Relaxed structures: P63/mmc Pt2B(0001) on Pm-3m VRh3(110)

11 cells of Pt2B(0001) on 4 of VRh3(110), with [5-4-10] along [001]; the film is strained by +2.6% and −3.8% in the plane and +0.7% along its normal. The learned potential PET-MAD placed the film on the substrate, for up to three pairs of terminations. DFT then relaxed up to 6 Å on each side of the interface, with the rest of the substrate held and the rest of the film rigid, and the same atoms of each slab alone.

The interface (33 B, 66 Pt, 60 Rh and 20 V atoms), relaxed in r2SCAN+rVV10:
179
Lattice="7.5386 0 0 0 10.6612 0 0 0 40.32" pbc="T T F"
Rh 1.885 1.286 6.629
Rh 5.655 1.286 6.629
Rh 1.888 4.041 6.629
Rh 5.657 4.041 6.629
Rh 1.885 6.616 6.629
Rh 5.655 6.616 6.629
Rh 1.888 9.371 6.629
Rh 5.657 9.371 6.629
V 0.004 0.002 7.787
V 3.774 0.002 7.787
V 0.004 5.332 7.787
V 3.774 5.332 7.787
Rh 0.001 2.666 7.912
Rh 3.77 2.666 7.912
Rh 0.001 7.997 7.912
Rh 3.77 7.997 7.912
Rh 1.885 1.337 9.208
Rh 5.654 1.337 9.208
Rh 1.883 3.992 9.21
Rh 5.652 3.992 9.21
Rh 1.885 6.668 9.208
Rh 5.654 6.668 9.208
Rh 1.883 9.323 9.21
Rh 5.652 9.323 9.21
Rh 0.001 0 10.543
Rh 3.77 0 10.543
V 0.004 2.667 10.488
V 3.773 2.667 10.488
Rh 0.001 5.331 10.543
Rh 3.77 5.331 10.543
V 0.004 7.997 10.488
V 3.773 7.997 10.488
Rh 1.885 1.333 11.84
Rh 5.654 1.333 11.84
Rh 1.885 3.998 11.84
Rh 5.654 3.998 11.84
Rh 1.885 6.663 11.84
Rh 5.654 6.663 11.84
Rh 1.885 9.329 11.84
Rh 5.654 9.329 11.84
V 0 0 13.172
V 3.769 0 13.172
Rh 0 2.665 13.172
Rh 3.769 2.665 13.172
V 0 5.331 13.172
V 3.769 5.331 13.172
Rh 0 7.996 13.172
Rh 3.769 7.996 13.172
Rh 1.897 1.334 14.538
Rh 5.631 1.329 14.521
Rh 1.873 3.997 14.495
Rh 5.663 3.99 14.512
Rh 1.9 6.664 14.493
Rh 5.647 6.667 14.501
Rh 1.87 9.33 14.536
Rh 5.672 9.334 14.516
V 3.757 2.625 15.787
V 0.015 2.7 15.797
Rh 3.772 5.289 15.783
Rh 7.536 5.373 15.781
V 0.015 8.037 15.787
V 3.756 7.963 15.816
Rh 0.002 0.061 15.857
Rh 3.763 10.606 15.858
Rh 5.574 1.345 17.23
Rh 1.816 3.992 17.155
Rh 5.653 4.011 17.22
Rh 1.954 6.673 17.156
Rh 5.648 6.669 17.178
Rh 5.726 9.313 17.212
Rh 1.924 1.313 17.316
Rh 1.844 9.336 17.302
V 7.532 5.205 18.248
V 3.813 0.092 18.336
V 3.793 5.456 18.254
V 7.475 10.572 18.318
Rh 7.495 2.613 18.4
Rh 3.722 2.888 18.445
Rh 0.031 7.771 18.439
Rh 3.819 8.054 18.416
Pt 1.822 0.002 20.276
Pt 5.917 3.922 20.34
Pt 6.716 1.052 20.545
Pt 5.218 6.819 20.454
Pt 1.226 2.932 20.644
Pt 3.187 4.853 20.577
Pt 0.405 5.861 20.608
Pt 2.391 7.769 20.599
Pt 4.529 9.667 20.569
Pt 3.968 1.795 20.696
Pt 7.229 8.904 20.668
B 0.026 4.191 21.914
B 4.836 5.185 21.887
B 1.38 9.097 21.937
B 0.751 1.326 21.977
B 5.538 2.318 21.994
B 2.086 6.128 21.994
B 6.838 7.14 21.976
B 4.069 8.003 21.953
B 3.496 0.25 22.052
B 2.828 3.185 22.062
B 6.154 10.097 22.06
Pt 1.801 0.029 23.256
Pt 6.615 1.04 23.348
Pt 5.917 3.946 23.27
Pt 3.197 4.874 23.342
Pt 0.422 5.835 23.348
Pt 5.214 6.798 23.324
Pt 3.893 1.93 23.407
Pt 1.137 2.968 23.392
Pt 2.437 7.772 23.37
Pt 7.282 8.739 23.382
Pt 4.555 9.623 23.368
Pt 3.577 0.327 25.743
Pt 0.836 1.296 25.743
Pt 5.633 2.265 25.743
Pt 2.892 3.234 25.743
Pt 0.151 4.203 25.743
Pt 4.948 5.173 25.743
Pt 2.207 6.142 25.743
Pt 7.004 7.111 25.743
Pt 4.263 8.08 25.743
Pt 1.521 9.049 25.743
Pt 6.319 10.019 25.743
B 1.927 0.02 27.14
B 6.724 0.99 27.14
B 3.983 1.959 27.14
B 1.242 2.928 27.14
B 6.039 3.897 27.14
B 3.298 4.867 27.14
B 0.556 5.836 27.14
B 5.354 6.805 27.14
B 2.613 7.774 27.14
B 7.41 8.743 27.14
B 4.668 9.713 27.14
Pt 3.58 0.325 28.536
Pt 0.838 1.294 28.536
Pt 5.636 2.264 28.536
Pt 2.894 3.233 28.536
Pt 0.153 4.202 28.536
Pt 4.95 5.171 28.536
Pt 2.209 6.14 28.536
Pt 7.006 7.109 28.536
Pt 4.265 8.079 28.536
Pt 1.524 9.048 28.536
Pt 6.321 10.017 28.536
Pt 1.89 0.033 30.917
Pt 6.687 1.002 30.917
Pt 3.946 1.972 30.917
Pt 1.204 2.941 30.917
Pt 6.002 3.91 30.917
Pt 3.26 4.879 30.917
Pt 0.519 5.848 30.917
Pt 5.316 6.818 30.917
Pt 2.575 7.787 30.917
Pt 7.372 8.756 30.917
Pt 4.631 9.725 30.917
B 3.535 0.337 32.377
B 0.794 1.306 32.377
B 5.592 2.276 32.377
B 2.85 3.245 32.377
B 0.109 4.214 32.377
B 4.906 5.183 32.377
B 2.165 6.152 32.377
B 6.962 7.122 32.377
B 4.221 8.091 32.377
B 1.48 9.06 32.377
B 6.277 10.029 32.377
Pt 1.879 0.026 33.73
Pt 6.677 0.996 33.73
Pt 3.935 1.965 33.73
Pt 1.194 2.934 33.73
Pt 5.991 3.903 33.73
Pt 3.25 4.872 33.73
Pt 0.509 5.842 33.73
Pt 5.306 6.811 33.73
Pt 2.565 7.78 33.73
Pt 7.362 8.749 33.73
Pt 4.621 9.719 33.73

The strained slab of P63/mmc Pt2B(0001) alone (33 B and 66 Pt atoms), relaxed in r2SCAN+rVV10:
99
Lattice="7.5386 0 0 0 10.6612 0 0 0 26.88" pbc="T T F"
Pt 1.808 0.013 6.821
Pt 6.606 0.983 6.821
Pt 3.865 1.951 6.821
Pt 1.124 2.921 6.821
Pt 5.921 3.891 6.822
Pt 3.181 4.86 6.822
Pt 0.44 5.828 6.821
Pt 5.237 6.798 6.821
Pt 2.494 7.767 6.821
Pt 7.291 8.736 6.821
Pt 4.55 9.705 6.821
B 3.473 0.326 8.2
B 0.732 1.295 8.2
B 5.529 2.264 8.2
B 2.789 3.233 8.2
B 0.047 4.203 8.201
B 4.845 5.172 8.201
B 2.103 6.141 8.201
B 6.9 7.11 8.2
B 4.159 8.079 8.2
B 1.417 9.048 8.2
B 6.215 10.017 8.2
Pt 1.835 0.009 9.654
Pt 6.632 0.978 9.653
Pt 3.891 1.947 9.654
Pt 1.149 2.916 9.653
Pt 5.947 3.885 9.654
Pt 3.205 4.855 9.654
Pt 0.464 5.825 9.654
Pt 5.261 6.793 9.654
Pt 2.52 7.763 9.654
Pt 7.317 8.732 9.654
Pt 4.576 9.701 9.654
Pt 3.534 0.31 12.044
Pt 0.793 1.279 12.044
Pt 5.59 2.248 12.044
Pt 2.849 3.217 12.044
Pt 0.107 4.187 12.044
Pt 4.905 5.156 12.044
Pt 2.163 6.125 12.044
Pt 6.961 7.094 12.044
Pt 4.22 8.063 12.044
Pt 1.478 9.033 12.044
Pt 6.276 10.002 12.044
B 1.884 0.004 13.441
B 6.681 0.973 13.441
B 3.94 1.942 13.441
B 1.199 2.911 13.441
B 5.996 3.881 13.441
B 3.255 4.85 13.441
B 0.513 5.819 13.441
B 5.311 6.788 13.441
B 2.57 7.757 13.441
B 7.367 8.727 13.441
B 4.625 9.696 13.441
Pt 3.537 0.308 14.838
Pt 0.795 1.278 14.838
Pt 5.593 2.247 14.838
Pt 2.851 3.216 14.838
Pt 0.11 4.185 14.838
Pt 4.907 5.154 14.838
Pt 2.166 6.124 14.838
Pt 6.963 7.093 14.838
Pt 4.222 8.062 14.838
Pt 1.481 9.031 14.838
Pt 6.278 10 14.838
Pt 1.847 0.017 17.219
Pt 6.644 0.986 17.219
Pt 3.903 1.955 17.219
Pt 1.161 2.924 17.219
Pt 5.959 3.893 17.219
Pt 3.217 4.863 17.219
Pt 0.476 5.832 17.219
Pt 5.273 6.801 17.219
Pt 2.532 7.77 17.219
Pt 7.329 8.739 17.219
Pt 4.588 9.709 17.219
B 3.493 0.321 18.679
B 0.751 1.29 18.679
B 5.548 2.259 18.679
B 2.807 3.228 18.679
B 0.066 4.197 18.679
B 4.863 5.167 18.679
B 2.122 6.136 18.679
B 6.919 7.105 18.679
B 4.178 8.074 18.679
B 1.437 9.043 18.679
B 6.234 10.012 18.679
Pt 1.836 0.01 20.031
Pt 6.634 0.979 20.031
Pt 3.892 1.948 20.031
Pt 1.151 2.917 20.031
Pt 5.948 3.887 20.031
Pt 3.207 4.856 20.031
Pt 0.466 5.825 20.031
Pt 5.263 6.794 20.031
Pt 2.522 7.763 20.031
Pt 7.319 8.733 20.031
Pt 4.578 9.702 20.031

The interface (33 B, 66 Pt, 60 Rh and 20 V atoms), relaxed in r2SCAN+rVV10:
179
Lattice="7.5386 0 0 0 10.6612 0 0 0 40.32" pbc="T T F"
Rh 0 5.327 6.565
Rh 3.769 5.327 6.565
Rh 0 10.657 6.565
Rh 3.769 10.657 6.565
V 0 2.665 6.712
V 3.769 2.665 6.712
V 0 7.996 6.712
V 3.769 7.996 6.712
Rh 1.885 1.345 7.726
Rh 5.655 1.345 7.726
Rh 1.884 3.982 7.727
Rh 5.653 3.982 7.727
Rh 1.885 6.676 7.726
Rh 5.655 6.676 7.726
Rh 1.884 9.313 7.727
Rh 5.653 9.313 7.727
V 0 0.002 9.115
V 3.769 0.002 9.115
Rh 0 2.664 9.128
Rh 3.769 2.664 9.128
V 0 5.333 9.115
V 3.769 5.333 9.115
Rh 0 7.995 9.128
Rh 3.769 7.995 9.128
Rh 1.884 1.328 10.447
Rh 5.654 1.328 10.447
Rh 1.884 4.001 10.449
Rh 5.653 4.001 10.449
Rh 1.884 6.658 10.447
Rh 5.654 6.658 10.447
Rh 1.884 9.332 10.449
Rh 5.653 9.332 10.449
Rh 0 0 11.78
Rh 3.769 0 11.78
V 0 2.665 11.78
V 3.769 2.665 11.78
Rh 0 5.331 11.78
Rh 3.769 5.331 11.78
V 0 7.996 11.78
V 3.769 7.996 11.78
Rh 1.885 1.333 13.113
Rh 5.654 1.333 13.113
Rh 1.885 3.998 13.113
Rh 5.654 3.998 13.113
Rh 1.885 6.663 13.113
Rh 5.654 6.663 13.113
Rh 1.885 9.329 13.113
Rh 5.654 9.329 13.113
Rh 0.001 2.665 14.402
Rh 3.771 2.666 14.428
Rh 0 7.996 14.425
Rh 3.77 7.996 14.416
V 3.759 0.003 14.508
V 0.008 5.336 14.498
V 3.786 5.329 14.511
V 7.532 10.654 14.503
Rh 1.868 1.337 15.733
Rh 5.656 1.305 15.717
Rh 1.888 4.024 15.718
Rh 5.674 3.991 15.737
Rh 5.662 6.647 15.739
Rh 1.892 6.671 15.742
Rh 1.88 9.347 15.736
Rh 5.649 9.319 15.75
Rh 3.744 0.021 17.063
Rh 3.802 5.312 17.065
Rh 0.034 5.358 17.06
Rh 7.511 10.63 17.066
V 3.776 2.666 17.2
V 0.008 7.997 17.249
V 3.765 7.993 17.248
V 0.011 2.664 17.255
Rh 5.638 1.449 18.33
Rh 1.905 3.886 18.331
Rh 1.819 1.288 18.354
Rh 5.733 4.046 18.351
Rh 1.982 6.593 18.386
Rh 5.691 6.738 18.376
Rh 1.869 9.255 18.379
Rh 5.557 9.395 18.39
Pt 0.023 2.67 20.221
Pt 6.828 5.559 20.609
Pt 4.085 6.579 20.568
Pt 3.526 9.437 20.567
Pt 0.825 10.474 20.616
Pt 5.566 0.69 20.73
Pt 2.806 1.738 20.687
Pt 4.8 3.652 20.695
Pt 2.037 4.666 20.729
Pt 1.387 7.568 20.683
Pt 6.258 8.46 20.682
B 2.414 0.094 22.031
B 7.222 1.101 21.957
B 1.661 2.991 21.974
B 6.461 3.943 21.983
B 3.719 4.952 22.034
B 5.761 6.832 22.02
B 3.049 7.874 22.019
B 4.466 1.996 22.09
B 0.94 5.934 22.072
B 0.319 8.876 22.078
B 5.147 9.743 22.088
Pt 0.029 2.713 23.274
Pt 2.793 1.743 23.441
Pt 4.817 3.666 23.444
Pt 6.866 5.581 23.427
Pt 4.119 6.573 23.392
Pt 1.399 7.552 23.432
Pt 6.221 8.465 23.438
Pt 3.472 9.488 23.398
Pt 0.733 10.488 23.421
Pt 5.564 0.743 23.453
Pt 2.071 4.626 23.451
Pt 2.488 0.093 25.811
Pt 7.285 1.062 25.811
Pt 4.544 2.031 25.811
Pt 1.802 3 25.811
Pt 6.6 3.97 25.811
Pt 3.859 4.939 25.811
Pt 1.117 5.908 25.811
Pt 5.915 6.877 25.811
Pt 3.173 7.846 25.811
Pt 0.432 8.816 25.811
Pt 5.229 9.785 25.811
B 5.635 0.756 27.207
B 2.894 1.725 27.207
B 0.152 2.694 27.207
B 4.95 3.663 27.207
B 2.208 4.633 27.207
B 7.006 5.602 27.207
B 4.264 6.571 27.207
B 1.523 7.54 27.207
B 6.32 8.509 27.207
B 3.579 9.479 27.207
B 0.838 10.448 27.207
Pt 2.49 0.091 28.604
Pt 7.288 1.061 28.604
Pt 4.546 2.03 28.604
Pt 1.805 2.999 28.604
Pt 6.602 3.968 28.604
Pt 3.861 4.937 28.604
Pt 1.12 5.907 28.604
Pt 5.917 6.876 28.604
Pt 3.176 7.845 28.604
Pt 0.434 8.814 28.604
Pt 5.232 9.783 28.604
Pt 5.598 0.769 30.985
Pt 2.856 1.738 30.985
Pt 0.115 2.707 30.985
Pt 4.912 3.676 30.985
Pt 2.171 4.646 30.985
Pt 6.968 5.615 30.985
Pt 4.227 6.584 30.985
Pt 1.486 7.553 30.985
Pt 6.283 8.522 30.985
Pt 3.542 9.492 30.985
Pt 0.8 10.461 30.985
B 2.446 0.103 32.445
B 7.244 1.073 32.445
B 4.502 2.042 32.445
B 1.761 3.011 32.445
B 6.558 3.98 32.445
B 3.817 4.949 32.445
B 1.076 5.919 32.445
B 5.873 6.888 32.445
B 3.131 7.857 32.445
B 0.39 8.826 32.445
B 5.188 9.796 32.445
Pt 5.587 0.762 33.797
Pt 2.846 1.731 33.797
Pt 0.105 2.7 33.797
Pt 4.902 3.67 33.797
Pt 2.161 4.639 33.797
Pt 6.958 5.608 33.797
Pt 4.217 6.577 33.797
Pt 1.475 7.546 33.797
Pt 6.273 8.516 33.797
Pt 3.531 9.485 33.797
Pt 0.79 10.454 33.797

The interface (33 B, 66 Pt, 60 Rh and 20 V atoms), relaxed in r2SCAN+rVV10:
179
Lattice="7.5386 0 0 0 10.6612 0 0 0 40.96" pbc="T T F"
Rh 1.891 4.675 6.625
Rh 5.661 4.675 6.625
Rh 1.891 10.005 6.625
Rh 5.661 10.005 6.625
Rh 0 2.704 7.759
Rh 3.769 2.704 7.759
Rh 0 8.035 7.759
Rh 3.769 8.035 7.759
V 0.002 0.048 7.864
V 3.772 0.048 7.864
V 0.002 5.378 7.864
V 3.772 5.378 7.864
Rh 1.883 1.339 9.024
Rh 5.652 1.339 9.024
Rh 1.883 6.67 9.024
Rh 5.652 6.67 9.024
Rh 1.883 3.96 9.103
Rh 5.652 3.96 9.103
Rh 1.883 9.29 9.103
Rh 5.652 9.29 9.103
V 0.002 2.655 10.339
V 3.771 2.655 10.339
V 0.002 7.985 10.339
V 3.771 7.985 10.339
Rh 3.768 0.003 10.413
Rh 7.537 0.003 10.413
Rh 3.768 5.334 10.413
Rh 7.537 5.334 10.413
Rh 1.883 1.334 11.712
Rh 5.652 1.334 11.712
Rh 1.883 3.999 11.729
Rh 5.652 3.999 11.729
Rh 1.883 6.665 11.712
Rh 5.652 6.665 11.712
Rh 1.883 9.33 11.729
Rh 5.652 9.33 11.729
V 0 0 13.037
V 3.769 0 13.037
Rh 0 2.665 13.037
Rh 3.769 2.665 13.037
V 0 5.331 13.037
V 3.769 5.331 13.037
Rh 0 7.996 13.037
Rh 3.769 7.996 13.037
Rh 1.904 4.007 14.338
Rh 5.629 6.627 14.298
Rh 1.883 9.377 14.313
Rh 5.653 1.323 14.387
Rh 1.898 1.357 14.417
Rh 5.63 3.973 14.377
Rh 1.906 6.668 14.379
Rh 5.658 9.333 14.356
Rh 7.536 5.326 15.594
Rh 0.02 0.015 15.717
V 3.783 2.651 15.736
V 7.511 2.661 15.674
V 3.792 7.955 15.723
V 7.512 8.004 15.748
Rh 3.761 10.649 15.706
Rh 3.743 5.3 15.752
Rh 5.693 6.755 16.845
Rh 1.798 3.893 16.932
Rh 1.875 9.111 16.854
Rh 5.672 1.392 17.049
Rh 5.737 4.077 16.995
Rh 5.692 9.341 16.973
Rh 1.915 1.235 17.146
Rh 1.765 6.522 17.137
Rh 3.823 7.875 18.232
Rh 7.537 2.645 18.391
V 3.568 5.062 18.448
Rh 7.493 8.014 18.44
V 7.355 10.604 18.52
V 3.967 0.692 18.714
V 0.466 5.078 18.834
Rh 2.482 2.818 19.1
Rh 5.016 2.971 19.083
Rh 5.816 5.823 19.156
Rh 2.067 9.932 19.164
Rh 5.375 9.524 19.458
Pt 2.087 6.872 19.876
Pt 5.975 0.966 20.887
Pt 1.125 1.311 21.043
Pt 0.307 9.151 21.137
Pt 6.542 3.609 21.16
Pt 1.633 4.321 21.235
Pt 4.168 5.328 21.195
Pt 7.251 6.307 21.323
Pt 3.685 2.435 21.39
Pt 5.045 7.906 21.358
Pt 3.414 10.179 21.38
B 3.115 7.116 21.689
B 7.438 0.139 22.427
B 2.018 8.909 22.432
B 0.575 2.992 22.531
B 5.449 2.139 22.633
B 5.963 5.075 22.589
B 2.662 1.056 22.693
B 1.286 5.908 22.739
B 6.781 7.911 22.678
B 3.349 4.016 22.787
B 4.783 9.607 22.811
Pt 2.501 7.27 23.685
Pt 5.847 0.399 23.843
Pt 0.97 1.406 23.905
Pt 0.386 9.18 23.905
Pt 6.482 3.404 23.966
Pt 1.668 4.259 24.042
Pt 4.426 5.332 24.003
Pt 3.795 2.321 24.067
Pt 7.19 6.252 24.065
Pt 3.082 10.101 24.076
Pt 5.194 8.126 24.153
Pt 7.516 0.105 26.386
Pt 2.719 1.074 26.386
Pt 5.46 2.044 26.386
Pt 0.663 3.013 26.386
Pt 3.404 3.982 26.386
Pt 6.145 4.951 26.386
Pt 1.348 5.92 26.386
Pt 4.089 6.89 26.386
Pt 6.831 7.859 26.386
Pt 2.033 8.828 26.386
Pt 4.775 9.797 26.386
B 5.866 0.411 27.782
B 1.069 1.381 27.782
B 3.81 2.35 27.782
B 6.551 3.319 27.782
B 1.754 4.288 27.782
B 4.495 5.257 27.782
B 7.237 6.226 27.782
B 2.439 7.196 27.782
B 5.181 8.165 27.782
B 0.383 9.134 27.782
B 3.125 10.103 27.782
Pt 7.518 0.107 29.179
Pt 2.721 1.076 29.179
Pt 5.462 2.045 29.179
Pt 0.665 3.014 29.179
Pt 3.406 3.983 29.179
Pt 6.148 4.953 29.179
Pt 1.35 5.922 29.179
Pt 4.092 6.891 29.179
Pt 6.833 7.86 29.179
Pt 2.036 8.829 29.179
Pt 4.777 9.799 29.179
Pt 5.829 0.398 31.561
Pt 1.031 1.368 31.561
Pt 3.773 2.337 31.561
Pt 6.514 3.306 31.561
Pt 1.717 4.275 31.561
Pt 4.458 5.245 31.561
Pt 7.199 6.214 31.561
Pt 2.402 7.183 31.561
Pt 5.143 8.152 31.561
Pt 0.346 9.121 31.561
Pt 3.087 10.091 31.561
B 7.474 0.095 33.02
B 2.677 1.064 33.02
B 5.418 2.033 33.02
B 0.621 3.002 33.02
B 3.362 3.971 33.02
B 6.104 4.941 33.02
B 1.306 5.91 33.02
B 4.048 6.879 33.02
B 6.789 7.848 33.02
B 1.992 8.817 33.02
B 4.733 9.787 33.02
Pt 5.818 0.405 34.373
Pt 1.021 1.374 34.373
Pt 3.762 2.344 34.373
Pt 6.504 3.313 34.373
Pt 1.706 4.282 34.373
Pt 4.448 5.251 34.373
Pt 7.189 6.22 34.373
Pt 2.392 7.19 34.373
Pt 5.133 8.159 34.373
Pt 0.336 9.128 34.373
Pt 3.077 10.097 34.373
